Relaxed point defects in BNC14Si16 (I-42m)

Each is one defect in a periodic cell, named by the atoms that it adds and removes. Nearby atoms may have rearranged, and its site needn't be the most stable one. Unless it was free, the lattice is the bulk crystal's, which may come from another functional.

One interstitial Si atom (B4C56N4Si65, charge +4), relaxed in r2SCAN:
129
Lattice="-8.7285 8.7285 0 8.7285 8.7285 0 0 8.7285 -8.7437" pbc="T T T"
C 2.22 15.236 -8.733
C 4.374 17.449 -8.737
B -0.003 17.452 -8.742
C -2.22 19.676 -8.734
C -0.006 21.83 -8.738
Si 5.46 14.184 -7.843
Si -1.087 12.003 -7.653
Si 1.064 14.188 -7.664
Si -5.452 16.368 -7.652
Si 3.242 16.398 -7.681
Si 7.641 16.367 -7.66
Si -3.266 18.518 -7.665
Si 5.455 18.569 -7.671
Si -1.055 20.695 -7.683
Si 1.115 22.908 -7.67
Si 1.107 9.835 -7.641
Si 3.253 11.979 -7.649
Si -3.262 14.192 -7.625
Si -1.107 16.347 -7.637
Si 1.105 18.557 -7.648
Si 3.266 20.719 -7.634
C -2.165 8.755 -6.555
C -2.171 13.085 -6.588
C 2.157 13.082 -6.593
C 6.516 13.132 -6.559
C 4.408 15.239 -6.558
C -8.702 15.292 -6.556
C -4.371 15.284 -6.588
C -4.374 19.613 -6.594
C 4.372 19.633 -6.588
C 2.178 21.828 -6.589
C 2.19 8.74 -6.535
C 0.011 10.921 -6.534
C -0.009 15.265 -6.528
C -2.193 17.447 -6.528
C 2.196 17.456 -6.52
C 0.001 19.653 -6.52
Si 1.129 7.641 -5.479
Si 3.266 9.792 -5.454
Si -1.086 9.856 -5.48
Si 5.461 11.8 -5.468
Si -3.26 11.996 -5.479
Si 1.067 11.993 -5.453
Si -5.46 14.195 -5.479
Si -1.102 14.176 -5.46
Si 3.073 14.188 -5.465
Si 7.841 14.183 -5.469
Si -3.279 16.352 -5.46
Si 1.073 16.367 -5.483
Si 5.457 16.569 -5.467
Si -1.088 18.528 -5.484
Si 3.267 18.575 -5.466
Si 1.121 20.723 -5.467
Si 5.436 14.162 -5.436
C 2.155 6.576 -4.373
N -0.01 8.718 -4.378
C -4.38 8.756 -4.358
C -2.152 10.884 -4.372
C 2.158 10.885 -4.375
C -8.702 13.078 -4.36
B -4.364 13.093 -4.373
C -0.002 13.093 -4.372
B 4.363 13.09 -4.369
C -2.152 15.304 -4.373
C 2.134 15.315 -4.356
C 6.543 15.27 -4.414
C -4.364 17.455 -4.373
N 0.001 17.459 -4.376
C -2.144 19.591 -4.358
C 2.154 19.611 -4.372
Si 1.12 5.453 -3.275
Si 3.281 7.63 -3.287
Si -3.274 9.846 -3.274
Si 1.1 9.824 -3.251
Si 5.444 9.792 -3.272
Si -5.464 11.992 -3.272
Si -1.094 12.006 -3.287
Si 7.649 11.996 -3.274
Si -3.26 14.195 -3.276
Si 1.066 14.17 -3.27
Si -1.104 16.351 -3.268
Si 3.267 16.377 -3.273
Si 1.102 18.559 -3.265
Si -1.072 7.654 -3.244
Si 3.22 11.946 -3.226
Si 5.457 14.187 -3.078
C 2.173 4.356 -2.159
C -0.001 6.528 -2.226
C 4.373 6.556 -2.161
C -2.199 8.726 -2.226
C 2.192 8.717 -2.215
C -4.372 10.903 -2.16
C -0.009 10.917 -2.216
C 4.362 10.905 -2.161
C -2.172 13.099 -2.163
C 2.176 13.09 -2.16
C 0.009 15.273 -2.216
C -2.183 17.467 -2.217
C 2.191 17.455 -2.215
C -0.005 19.648 -2.217
C -2.169 4.353 -2.138
C -4.378 6.565 -2.137
Si 1.086 3.272 -1.09
Si -1.077 5.459 -1.067
Si 3.25 5.472 -1.14
Si 1.103 7.628 -1.106
Si -3.266 7.651 -1.066
Si 5.455 7.655 -1.118
Si -5.456 9.816 -1.09
Si -1.095 9.827 -1.107
Si 3.261 9.807 -1.085
Si 7.626 9.835 -1.108
Si -3.254 11.976 -1.14
Si 1.082 11.984 -1.085
Si 5.455 11.979 -1.08
Si -1.071 14.179 -1.119
Si 3.251 14.183 -1.079
Si 1.106 16.354 -1.107
C -2.207 2.213 -0.001
C 0.002 4.363 -0.002
C -6.517 6.523 0
C -2.213 6.515 -0.002
B -8.72 8.738 -0.009
C -4.367 8.731 -0.002
C -6.516 10.941 -0.007
C 2.213 10.939 0
N -4.366 13.09 -0.02
N 4.362 13.092 -0.002
C -2.187 15.267 -0.039

One interstitial Si atom (B4C56N4Si65, charge -2), loosely relaxed in r2SCAN:
129
Lattice="-8.7285 8.7285 0 8.7285 8.7285 0 0 8.7285 -8.7437" pbc="T T T"
C 0.006 13.102 -8.742
C -2.234 15.231 -8.72
C 2.226 15.238 -8.726
C 4.405 17.44 -8.722
C -4.407 17.457 -8.709
C -2.231 19.674 -8.722
C 2.223 19.651 -8.726
N 4.355 21.812 -8.738
Si 1.123 9.851 -7.657
Si -1.083 12.03 -7.689
Si 1.096 14.185 -7.651
Si 7.615 16.326 -7.671
Si -5.46 16.362 -7.659
Si 5.439 18.54 -7.683
Si -1.083 20.721 -7.658
Si 1.077 22.876 -7.692
Si 3.266 11.989 -7.638
Si -3.277 14.182 -7.615
Si 5.476 14.194 -7.641
Si -1.11 16.337 -7.643
Si 3.29 16.36 -7.649
Si -3.284 18.539 -7.645
Si 1.106 18.554 -7.64
Si 3.257 20.71 -7.625
C 0.012 11.002 -6.627
C -2.182 13.075 -6.583
C 2.184 13.1 -6.586
C -4.38 15.278 -6.581
C 4.372 15.276 -6.582
C 6.461 17.433 -6.632
C -6.473 17.471 -6.592
C -4.343 19.643 -6.59
C 4.367 19.624 -6.593
C -2.163 21.823 -6.588
C 2.168 21.825 -6.591
C 0 23.938 -6.606
C -0.008 15.261 -6.531
C -2.19 17.446 -6.533
C 2.19 17.454 -6.533
C 0.006 19.642 -6.534
Si -1.156 9.862 -5.756
Si 1.122 7.623 -5.644
Si 3.299 9.819 -5.484
Si -3.271 11.965 -5.485
Si 1.099 11.992 -5.475
Si 5.484 11.994 -5.481
Si -5.492 14.209 -5.476
Si -1.096 14.168 -5.467
Si 3.271 14.197 -5.481
Si 7.648 14.203 -5.462
Si -3.278 16.349 -5.465
Si 1.105 16.34 -5.485
Si 5.462 16.369 -5.466
Si 3.277 18.547 -5.464
Si -1.103 18.559 -5.485
Si 1.091 20.733 -5.465
N -0.023 8.778 -5.149
C -0.002 4.371 -4.374
C -2.154 6.59 -4.352
C 2.112 6.624 -4.381
C -2.128 10.809 -4.392
C 2.271 10.967 -4.422
B -4.371 13.09 -4.382
C 0 13.077 -4.378
B 4.406 13.125 -4.38
C -2.152 15.294 -4.381
C 2.152 15.292 -4.375
N -0.001 17.45 -4.376
C 4.352 17.445 -4.375
C -4.354 17.456 -4.376
C -2.147 19.613 -4.373
C 2.15 19.61 -4.378
Si -0.105 9.214 -3.541
Si 1.072 5.473 -3.283
Si 3.305 7.615 -3.283
Si -3.311 9.795 -3.264
Si 5.46 9.826 -3.284
Si -5.478 11.989 -3.27
Si -1.117 11.996 -3.316
Si 3.323 12.036 -3.275
Si 7.633 12.011 -3.283
Si -3.257 14.186 -3.275
Si 1.096 14.169 -3.287
Si 5.474 14.206 -3.258
Si -1.104 16.339 -3.266
Si 3.27 16.343 -3.281
Si 1.102 18.56 -3.264
Si -1.291 7.508 -2.985
Si 1.666 10.093 -2.919
C 2.171 4.373 -2.171
C -4.385 10.908 -2.163
C -0.093 10.905 -2.221
C 4.391 10.915 -2.155
C -2.18 13.081 -2.182
C 2.172 13.08 -2.172
C -4.34 15.26 -2.172
C 0.007 15.256 -2.223
C 2.185 17.445 -2.217
C -2.185 17.459 -2.22
C -0.006 19.652 -2.217
C -2.172 4.377 -2.15
C -4.386 6.532 -2.145
C 0.002 6.47 -2.131
C 2.4 8.649 -2.056
C -2.39 8.71 -2.059
Si 1.087 3.28 -1.1
Si 3.267 5.469 -1.115
Si 1.131 7.607 -1.095
Si 5.466 7.623 -1.099
Si -5.467 9.813 -1.09
Si -1.186 9.804 -1.06
Si 7.623 9.835 -1.107
Si 1.105 11.939 -1.119
Si -3.266 11.981 -1.12
Si 5.477 11.992 -1.108
Si -1.081 14.16 -1.111
Si 3.239 14.18 -1.11
Si 1.101 16.337 -1.106
Si -1.09 5.434 -1.05
Si -3.37 7.611 -1.012
Si 3.361 9.816 -1.019
C -2.208 2.219 -0.004
B -8.725 8.731 -0.004
B -0.003 8.723 -0.014
C -6.512 10.956 -0.022
C 0.009 13.048 -0.039
N -4.36 13.089 -0.009
C -2.204 15.219 -0.032
C 2.205 15.234 -0.001

One interstitial Si atom (B4C56N4Si65, charge +3, atomic moments summing to 0.2 μB), relaxed in r2SCAN:
129
Lattice="-8.7285 8.7285 0 8.7285 8.7285 0 0 8.7285 -8.7437" pbc="T T T"
N -4.353 13.099 -8.73
C -6.53 15.276 -8.716
Si -1.077 12.006 -7.662
Si 3.279 11.986 -7.669
Si 1.087 14.198 -7.681
Si 5.487 14.194 -7.67
Si 3.274 16.388 -7.683
Si -3.251 18.545 -7.666
Si 5.468 18.554 -7.662
Si -1.073 20.721 -7.667
Si 1.112 9.843 -7.645
Si -3.235 14.213 -7.61
Si -5.446 16.391 -7.638
Si -1.097 16.364 -7.644
Si 7.632 16.363 -7.647
Si 1.106 18.568 -7.644
Si 3.264 20.712 -7.613
Si 1.083 22.919 -7.638
C -2.162 13.092 -6.594
C 2.178 13.087 -6.614
C -4.364 15.295 -6.591
C 4.389 15.303 -6.616
C -4.352 19.644 -6.59
C 4.383 19.64 -6.594
C -2.168 21.827 -6.592
C 2.181 21.838 -6.591
C 0.001 6.553 -6.538
C -2.181 8.734 -6.539
C 2.194 8.746 -6.538
C 0.014 10.929 -6.538
C 0.008 15.266 -6.529
C -2.184 17.457 -6.537
C 2.209 17.468 -6.53
C 0.018 19.657 -6.536
Si 3.268 14.21 -5.675
Si 1.113 7.632 -5.485
Si -1.094 9.841 -5.493
Si 3.292 9.805 -5.482
Si -3.252 11.999 -5.484
Si 1.09 12.004 -5.48
Si 5.512 11.961 -5.52
Si -5.46 14.205 -5.478
Si -1.113 14.191 -5.482
Si 7.669 14.182 -5.483
Si -3.271 16.365 -5.467
Si 1.09 16.382 -5.517
Si 5.47 16.384 -5.481
Si -1.092 18.563 -5.503
Si 3.283 18.587 -5.482
Si 1.106 20.743 -5.467
C -2.125 6.597 -4.401
C 2.161 6.585 -4.38
N 0.008 8.739 -4.377
C -4.34 8.768 -4.395
C -2.144 10.891 -4.383
C 2.152 10.873 -4.399
C -8.718 13.102 -4.381
B -4.355 13.1 -4.381
C -0.019 13.089 -4.394
B 4.367 13.107 -4.376
C -2.146 15.313 -4.379
C -4.355 17.465 -4.38
N 0.021 17.454 -4.377
C -2.151 19.625 -4.378
C 2.162 19.622 -4.38
C 2.194 15.282 -4.348
Si 1.11 5.458 -3.291
Si -1.07 7.644 -3.268
Si 3.288 7.633 -3.292
Si 1.101 9.815 -3.267
Si 5.472 9.805 -3.297
Si -3.256 9.858 -3.286
Si 3.263 11.808 -3.272
Si -5.46 12.003 -3.274
Si -1.113 12.002 -3.287
Si 7.667 12.001 -3.297
Si -3.259 14.205 -3.274
Si 0.907 14.189 -3.283
Si 3.294 14.183 -3.31
Si 5.666 14.213 -3.273
Si -1.116 16.376 -3.274
Si 3.284 16.567 -3.285
Si 1.098 18.591 -3.272
C -2.148 4.36 -2.161
C 2.18 4.366 -2.165
C 0.018 6.546 -2.224
C 4.381 6.565 -2.165
C -2.185 8.742 -2.233
C 2.202 8.728 -2.225
C -6.551 8.763 -2.2
C -4.363 10.914 -2.165
C 0.004 10.933 -2.233
C 4.386 10.894 -2.158
C -2.168 13.109 -2.165
C 2.219 13.132 -2.196
C -0.016 15.298 -2.2
C 4.341 15.255 -2.196
C -2.18 17.476 -2.219
C -0.001 19.658 -2.219
Si 1.096 3.282 -1.099
Si -1.06 5.47 -1.092
Si 3.27 5.475 -1.127
Si 1.116 7.628 -1.116
Si 5.462 7.649 -1.1
Si -3.224 7.671 -1.08
Si -5.447 9.847 -1.084
Si -1.098 9.841 -1.106
Si 3.273 9.803 -1.091
Si 7.631 9.843 -1.112
Si -3.256 11.999 -1.121
Si 1.07 11.966 -1.077
Si 5.486 11.987 -1.107
Si -1.102 14.19 -1.084
Si 1.104 16.37 -1.1
Si 3.277 14.193 -0.922
B 0.005 0.014 -0.005
C -2.202 2.221 -0.004
C 0.007 4.373 -0.007
C -2.208 6.519 -0.016
C 2.221 6.525 -0.007
C -4.36 8.727 -0.02
B 0.01 8.733 -0.009
C 4.375 8.74 -0.007
C -6.512 10.949 -0.009
C -2.204 10.949 -0.009
C 2.229 10.954 -0.015
N -4.353 13.1 -0.007
C 0.018 13.107 -0.018
C -2.202 15.26 -0.01

One interstitial Si atom (B4C56N4Si65, charge -1, atomic moments summing to 0.3 μB), loosely relaxed in r2SCAN:
129
Lattice="-8.7285 8.7285 0 8.7285 8.7285 0 0 8.7285 -8.7437" pbc="T T T"
C -2.236 15.228 -8.719
C 2.226 15.238 -8.729
C 4.398 17.441 -8.731
C -4.405 17.456 -8.708
C -2.231 19.675 -8.723
C 2.224 19.652 -8.723
N 4.355 21.81 -8.737
Si 1.123 9.847 -7.661
Si -1.084 12.03 -7.691
Si 1.095 14.182 -7.655
Si 7.616 16.326 -7.676
Si -5.459 16.362 -7.659
Si 3.289 16.362 -7.652
Si 5.439 18.538 -7.688
Si -1.082 20.725 -7.656
Si 1.079 22.876 -7.689
Si 3.268 11.992 -7.642
Si -3.28 14.177 -7.615
Si 5.474 14.191 -7.643
Si -1.112 16.337 -7.64
Si -3.286 18.537 -7.644
Si 1.106 18.553 -7.637
Si 3.259 20.713 -7.623
C 0.012 11 -6.628
C -2.181 13.074 -6.583
C 2.186 13.103 -6.59
C -4.38 15.276 -6.579
C 4.373 15.278 -6.585
C 6.465 17.433 -6.635
C -6.477 17.469 -6.59
C -4.345 19.644 -6.591
C 4.369 19.621 -6.592
C -2.163 21.824 -6.588
C 2.168 21.823 -6.588
C -0.001 23.94 -6.606
C -0.007 15.259 -6.531
C -2.192 17.446 -6.531
C 2.191 17.454 -6.533
C 0.005 19.641 -6.532
Si -1.148 9.857 -5.759
Si 1.12 7.623 -5.641
Si 3.297 9.817 -5.485
Si -3.264 11.961 -5.487
Si 1.099 12.001 -5.483
Si 5.483 11.996 -5.482
Si -5.489 14.201 -5.475
Si -1.095 14.167 -5.467
Si 3.272 14.199 -5.484
Si 7.65 14.2 -5.461
Si 1.103 16.344 -5.485
Si -3.28 16.352 -5.463
Si 5.464 16.373 -5.467
Si 3.276 18.543 -5.464
Si -1.102 18.554 -5.482
Si 1.088 20.733 -5.462
N -0.019 8.777 -5.127
C -0.003 4.369 -4.374
C -2.149 6.593 -4.351
C 2.112 6.618 -4.383
C -2.11 10.798 -4.386
C 2.273 10.978 -4.429
B -4.365 13.083 -4.381
C 0.002 13.078 -4.379
B 4.411 13.133 -4.385
C -2.152 15.294 -4.38
C 2.152 15.294 -4.376
N 0 17.449 -4.376
C 4.354 17.444 -4.376
C -4.359 17.456 -4.375
C -2.149 19.611 -4.374
C 2.15 19.607 -4.377
Si -0.109 9.227 -3.529
Si 1.071 5.467 -3.283
Si 3.294 7.619 -3.288
Si -3.309 9.787 -3.263
Si 5.458 9.822 -3.286
Si -5.476 11.987 -3.27
Si -1.109 12.001 -3.315
Si 3.331 12.047 -3.28
Si 7.634 12.01 -3.284
Si -3.258 14.183 -3.275
Si 1.097 14.169 -3.288
Si 5.475 14.206 -3.257
Si -1.103 16.344 -3.267
Si 3.271 16.346 -3.281
Si 1.099 18.556 -3.265
Si -1.284 7.505 -2.985
Si 1.663 10.146 -2.914
C -2.174 4.374 -2.151
C 2.172 4.371 -2.172
C -4.382 10.905 -2.163
C -0.079 10.906 -2.211
C 4.385 10.912 -2.157
C -2.176 13.078 -2.179
C 2.175 13.083 -2.172
C -4.346 15.263 -2.173
C 0.007 15.256 -2.224
C 2.186 17.445 -2.217
C -2.186 17.458 -2.222
C -0.006 19.651 -2.218
C -4.385 6.532 -2.144
C -0.002 6.464 -2.128
C -2.387 8.706 -2.059
C 2.362 8.656 -2.073
Si 1.088 3.281 -1.1
Si 3.267 5.465 -1.116
Si 1.121 7.603 -1.091
Si 5.464 7.626 -1.101
Si -5.464 9.81 -1.089
Si -1.186 9.798 -1.052
Si 7.623 9.833 -1.11
Si -3.269 11.983 -1.118
Si 1.11 11.953 -1.108
Si 5.473 11.993 -1.109
Si -1.079 14.159 -1.11
Si 3.243 14.178 -1.107
Si 1.101 16.339 -1.106
Si -1.093 5.426 -1.048
Si -3.371 7.61 -1.01
Si 3.346 9.812 -1.028
C -2.211 2.219 -0.007
C 0.006 4.37 0
B -8.725 8.731 -0.006
B -0.004 8.722 -0.009
C -6.51 10.954 -0.023
N -4.359 13.089 -0.01
C 0.01 13.053 -0.034
C -2.207 15.219 -0.034
C 2.206 15.233 -0.001

One interstitial B atom (B5C56N4Si64, charge +1), loosely relaxed in r2SCAN:
129
Lattice="-8.7285 8.7285 0 8.7285 8.7285 0 0 8.7285 -8.7437" pbc="T T T"
B -0.053 8.778 -8.677
C -6.514 15.244 -8.723
C -2.208 15.241 -8.742
C 2.219 15.238 -8.733
C -4.355 17.453 -8.742
B 0.007 17.451 -8.738
C -2.206 19.664 -8.736
C 2.218 19.667 -8.742
N -4.358 21.819 -8.739
C 0.005 21.813 -8.742
Si -1.111 12.041 -7.688
Si 1.085 14.178 -7.655
Si 3.276 16.372 -7.656
Si 5.413 18.57 -7.691
Si 1.276 9.817 -7.635
Si 3.286 11.997 -7.632
Si -3.264 14.188 -7.634
Si 5.461 14.173 -7.631
Si 7.639 16.184 -7.635
Si -1.1 16.348 -7.635
Si -5.417 16.351 -7.647
Si -3.262 18.536 -7.649
Si 1.109 18.557 -7.636
Si -1.079 20.718 -7.65
Si 3.268 20.721 -7.635
Si 1.105 22.873 -7.648
B -0.588 9.325 -7.146
C -2.145 8.786 -6.603
C -0.054 10.875 -6.595
C -2.178 13.085 -6.585
C 2.168 13.079 -6.589
C -4.355 15.271 -6.578
C 4.38 15.294 -6.59
C -4.35 19.63 -6.584
C 4.371 19.638 -6.583
C -2.171 21.808 -6.584
C 2.188 21.814 -6.577
C -0.002 15.261 -6.527
C -6.474 17.448 -6.524
C -2.186 17.445 -6.523
C 2.196 17.461 -6.527
C 0.013 19.643 -6.524
C 0.01 23.932 -6.526
Si 1.052 7.676 -5.524
Si -3.258 11.986 -5.477
Si 1.091 11.972 -5.463
Si 5.472 11.984 -5.473
Si -5.472 14.201 -5.469
Si -1.089 14.173 -5.462
Si 3.262 14.194 -5.473
Si -3.27 16.356 -5.453
Si 1.102 16.354 -5.481
Si 5.483 16.365 -5.462
Si 3.282 18.546 -5.462
Si -1.098 18.553 -5.478
Si 1.099 20.726 -5.454
Si 3.311 9.811 -5.447
Si 7.644 14.146 -5.448
Si -1.051 9.777 -5.317
C -2.129 6.581 -4.376
C 2.132 6.599 -4.391
C -4.344 8.732 -4.379
C -2.148 10.876 -4.351
C 2.151 10.862 -4.376
C -8.719 13.083 -4.363
B -4.361 13.09 -4.369
C -0.001 13.074 -4.379
B 4.365 13.094 -4.376
C -2.141 15.297 -4.365
C 2.153 15.305 -4.369
C -4.352 17.451 -4.364
N 0.004 17.455 -4.364
C -2.15 19.607 -4.367
C 2.161 19.601 -4.366
N 0.014 8.72 -4.286
Si 1.1 5.457 -3.289
Si 3.274 7.628 -3.289
Si -3.273 9.811 -3.265
Si 5.447 9.82 -3.282
Si -5.463 11.986 -3.265
Si -1.084 12.003 -3.265
Si 3.258 11.99 -3.27
Si 7.634 12.009 -3.284
Si -3.258 14.191 -3.264
Si 1.098 14.176 -3.28
Si 5.467 14.2 -3.271
Si -1.096 16.357 -3.261
Si 3.28 16.356 -3.28
Si 1.1 18.554 -3.261
Si -1.092 7.608 -3.221
Si 1.123 9.823 -3.219
C -2.177 4.379 -2.167
C 2.178 4.358 -2.159
C 0.015 6.528 -2.201
C 4.371 6.549 -2.158
C -4.356 6.557 -2.156
C -2.187 8.729 -2.202
C 2.203 8.714 -2.201
C -4.362 10.899 -2.156
C 0.001 10.919 -2.203
C 4.352 10.908 -2.166
C -2.172 13.093 -2.154
C 2.173 13.088 -2.157
C 0.008 15.282 -2.186
C -2.192 17.462 -2.213
C 2.178 17.451 -2.187
C -0.003 19.652 -2.214
Si 1.084 3.281 -1.099
Si -1.087 5.455 -1.094
Si 3.264 5.463 -1.111
Si -3.266 7.636 -1.083
Si 1.112 7.617 -1.097
Si 5.445 7.645 -1.101
Si -5.433 9.806 -1.093
Si -1.097 9.826 -1.095
Si 3.272 9.814 -1.096
Si 7.593 9.863 -1.14
Si -3.255 11.983 -1.102
Si 1.092 11.994 -1.084
Si 5.445 12.01 -1.131
Si -1.078 14.162 -1.093
Si 3.265 14.191 -1.109
Si 1.107 16.349 -1.058
C 0.001 4.37 -0.014
C 4.359 8.728 -0.014
C -6.498 10.949 -0.014
C 6.496 10.962 -0.022
N 4.36 13.099 -0.005
C -2.22 15.23 -0.015

One interstitial B atom (B5C56N4Si64, charge +3), loosely relaxed in r2SCAN:
129
Lattice="-8.7285 8.7285 0 8.7285 8.7285 0 0 8.7285 -8.7437" pbc="T T T"
B -0.026 8.753 -8.663
N 4.368 13.09 -8.737
C 2.213 15.244 -8.738
C -6.53 15.258 -8.732
C -4.358 17.454 -8.742
B 0.002 17.455 -8.741
C -2.208 19.665 -8.74
C 0.004 21.816 -8.741
Si -1.143 12.074 -7.704
Si 1.083 14.195 -7.655
Si -5.424 16.353 -7.655
Si 3.26 16.374 -7.655
Si -3.26 18.537 -7.652
Si 5.384 18.599 -7.701
Si -1.081 20.714 -7.653
Si 1.103 22.879 -7.654
Si 1.291 9.824 -7.648
Si 3.292 11.999 -7.632
Si -3.269 14.202 -7.64
Si 5.457 14.165 -7.631
Si 7.632 16.168 -7.646
Si -1.103 16.354 -7.637
Si 1.102 18.559 -7.638
Si 3.255 20.725 -7.64
B -0.792 9.523 -7.433
C -2.067 8.805 -6.609
C -0.079 10.791 -6.61
C -2.181 13.092 -6.577
C 2.163 13.083 -6.599
C -4.364 15.276 -6.579
C 4.373 15.295 -6.599
C -4.352 19.628 -6.584
C 4.365 19.64 -6.577
C -2.169 21.809 -6.585
C 2.182 21.822 -6.578
C -8.717 15.237 -6.519
C -0.007 15.267 -6.529
C -6.508 17.443 -6.519
C -2.189 17.448 -6.525
C 2.189 17.464 -6.528
C 0.01 19.645 -6.525
Si 1.115 7.611 -5.466
Si -3.272 11.999 -5.47
Si 1.109 12.005 -5.456
Si 5.473 11.983 -5.474
Si -5.464 14.192 -5.472
Si -1.094 14.189 -5.46
Si 3.257 14.197 -5.473
Si 5.448 16.344 -5.452
Si -3.27 16.361 -5.457
Si 1.097 16.359 -5.484
Si 3.266 18.549 -5.461
Si -1.1 18.556 -5.483
Si 1.094 20.726 -5.457
Si 3.308 9.816 -5.448
Si 7.638 14.147 -5.447
Si -1.101 9.823 -5.3
C -2.136 6.589 -4.391
C 2.157 6.573 -4.363
C -4.346 8.739 -4.388
N 0.003 8.725 -4.35
C 2.138 10.864 -4.393
C -8.721 13.085 -4.361
B -4.365 13.095 -4.361
C -0.009 13.074 -4.39
B 4.362 13.093 -4.381
C -2.148 15.305 -4.365
C 2.149 15.306 -4.375
C -4.354 17.451 -4.36
N 0.001 17.458 -4.366
C -2.151 19.607 -4.365
C 2.155 19.607 -4.366
C -2.173 10.9 -4.337
Si 1.096 5.446 -3.276
Si 3.284 7.631 -3.276
Si -3.285 9.815 -3.259
Si 5.448 9.826 -3.285
Si -5.468 11.987 -3.263
Si -1.089 12.013 -3.26
Si 3.25 11.995 -3.278
Si 7.629 12.009 -3.287
Si -3.257 14.197 -3.263
Si 1.099 14.176 -3.288
Si 5.458 14.202 -3.277
Si -1.094 16.36 -3.271
Si 3.279 16.353 -3.288
Si 1.098 18.553 -3.272
Si -1.102 7.612 -3.235
Si 1.115 9.829 -3.235
C -2.178 4.385 -2.171
C 2.177 4.357 -2.152
C 0.011 6.534 -2.208
C -4.36 6.56 -2.161
C 4.375 6.552 -2.151
C -2.188 8.732 -2.21
C 2.197 8.717 -2.209
C -4.368 10.903 -2.156
C -0.005 10.918 -2.211
C 4.343 10.906 -2.171
C -2.175 13.098 -2.154
C 2.166 13.087 -2.161
C 0.002 15.279 -2.198
C -2.179 17.461 -2.196
C 2.18 17.455 -2.2
C -0.002 19.641 -2.199
Si 1.089 3.282 -1.093
Si -1.092 5.465 -1.095
Si 3.263 5.466 -1.105
Si -3.268 7.638 -1.086
Si 1.104 7.623 -1.098
Si 5.446 7.64 -1.09
Si -5.43 9.806 -1.097
Si -1.1 9.828 -1.097
Si 3.26 9.819 -1.094
Si 7.572 9.888 -1.147
Si -3.256 11.983 -1.103
Si 1.088 11.993 -1.086
Si 5.421 12.033 -1.146
Si -1.078 14.157 -1.097
Si 3.257 14.197 -1.119
Si 1.122 16.334 -1.109
C 0.001 4.367 -0.002
C -2.21 6.516 -0.001
C 4.363 8.73 -0.001
C -6.494 10.95 -0.014
C 2.214 10.94 0
C 6.478 10.979 -0.028
N 4.35 13.108 -0.007
C -2.219 15.224 -0.012

One interstitial B atom (B5C56N4Si64, charge -1), loosely relaxed in r2SCAN:
129
Lattice="-8.7285 8.7285 0 8.7285 8.7285 0 0 8.7285 -8.7437" pbc="T T T"
C 2.205 10.919 -8.719
C -2.209 10.977 -8.732
N -4.361 13.1 -8.731
C 0.007 13.09 -8.735
C -2.205 15.244 -8.731
C 2.209 15.231 -8.737
C -6.506 15.25 -8.718
C -4.352 17.46 -8.729
B 0.006 17.458 -8.732
C -2.206 19.677 -8.73
C 2.203 19.69 -8.733
N -4.38 21.802 -8.742
C -0.003 21.848 -8.733
B 0.015 8.68 -8.63
Si 6.995 16.681 -8.245
Si 3.25 16.37 -7.657
Si 5.465 18.511 -7.72
Si -1.074 12.011 -7.639
Si 3.262 11.984 -7.628
Si -3.256 14.187 -7.617
Si 1.091 14.173 -7.646
Si 5.441 14.163 -7.642
Si -5.436 16.38 -7.627
Si -1.099 16.352 -7.626
Si -3.264 18.55 -7.641
Si 1.105 18.567 -7.63
Si -1.082 20.746 -7.647
Si 3.267 20.723 -7.621
Si 1.079 22.941 -7.627
Si 1.115 9.814 -7.547
B -0.404 8.06 -6.914
C -2.167 13.082 -6.573
C 2.188 13.103 -6.573
C -4.361 15.278 -6.569
C 4.359 15.282 -6.592
C 4.387 19.605 -6.602
C -4.338 19.653 -6.571
C -2.162 21.843 -6.58
C 2.173 21.835 -6.573
C 0.06 6.578 -6.464
C -2.17 8.689 -6.52
C 2.265 8.751 -6.49
C 0.03 10.962 -6.521
C -0.002 15.264 -6.518
C -2.186 17.454 -6.515
C 2.184 17.463 -6.518
C 0.007 19.656 -6.519
Si -0.973 9.733 -5.52
Si -3.233 11.945 -5.48
Si 5.482 12.015 -5.466
Si -5.468 14.194 -5.456
Si 3.267 14.198 -5.469
Si 7.659 14.214 -5.457
Si 1.101 16.356 -5.469
Si 3.287 18.542 -5.462
Si -1.1 18.564 -5.469
Si 1.122 7.689 -5.438
Si 3.311 9.837 -5.434
Si 1.107 12.02 -5.444
Si -1.09 14.169 -5.449
Si 5.457 16.341 -5.45
Si -3.274 16.364 -5.444
Si 1.096 20.74 -5.447
C 0.006 4.372 -4.363
C -2.135 6.587 -4.355
C -4.355 8.724 -4.371
C 4.379 8.737 -4.353
C -2.103 10.826 -4.404
C 2.165 10.894 -4.352
B -4.355 13.059 -4.384
C 0.008 13.095 -4.359
B 4.371 13.108 -4.358
C -2.152 15.293 -4.365
C 2.154 15.308 -4.358
N 0 17.458 -4.361
C -2.146 19.629 -4.363
C 2.151 19.596 -4.364
C 2.17 6.586 -4.349
N 0.049 8.736 -4.256
Si 1.108 5.453 -3.276
Si 3.27 7.637 -3.285
Si -3.25 9.81 -3.292
Si 5.455 9.835 -3.282
Si -5.465 11.975 -3.262
Si -1.087 11.977 -3.301
Si 3.266 12.003 -3.253
Si 7.643 12.009 -3.266
Si -3.27 14.173 -3.276
Si 1.094 14.178 -3.271
Si 5.481 14.204 -3.256
Si -1.107 16.356 -3.265
Si 3.28 16.363 -3.268
Si -1.075 7.638 -3.233
Si 1.117 9.837 -3.224
Si 1.093 18.552 -3.244
C 0.016 6.531 -2.196
C 4.332 6.537 -2.194
C -2.181 8.735 -2.194
C 2.198 8.729 -2.202
C -4.365 10.884 -2.157
C 0.003 10.935 -2.192
C 8.708 10.892 -2.178
C -2.176 13.066 -2.184
C -0.002 15.266 -2.2
C 2.177 17.446 -2.184
C -2.196 17.464 -2.238
C 2.168 4.337 -2.149
C -2.17 4.379 -2.149
C -4.352 6.561 -2.141
C 4.359 10.916 -2.144
C 2.178 13.101 -2.142
Si 5.362 7.662 -1.162
Si 1.085 3.252 -1.068
Si 3.253 5.449 -1.114
Si -1.076 5.451 -1.075
Si -3.262 7.646 -1.073
Si 1.114 7.625 -1.096
Si -5.455 9.809 -1.068
Si -1.095 9.838 -1.092
Si 3.244 9.829 -1.087
Si -3.263 11.98 -1.111
Si 1.084 12.021 -1.071
Si 5.467 12.008 -1.098
Si -1.1 14.145 -1.115
Si 3.268 14.196 -1.089
Si 1.105 16.327 -1.073
Si 7.584 9.802 -1.045
C -2.341 15.128 -0.132
C 4.285 8.728 -0.021
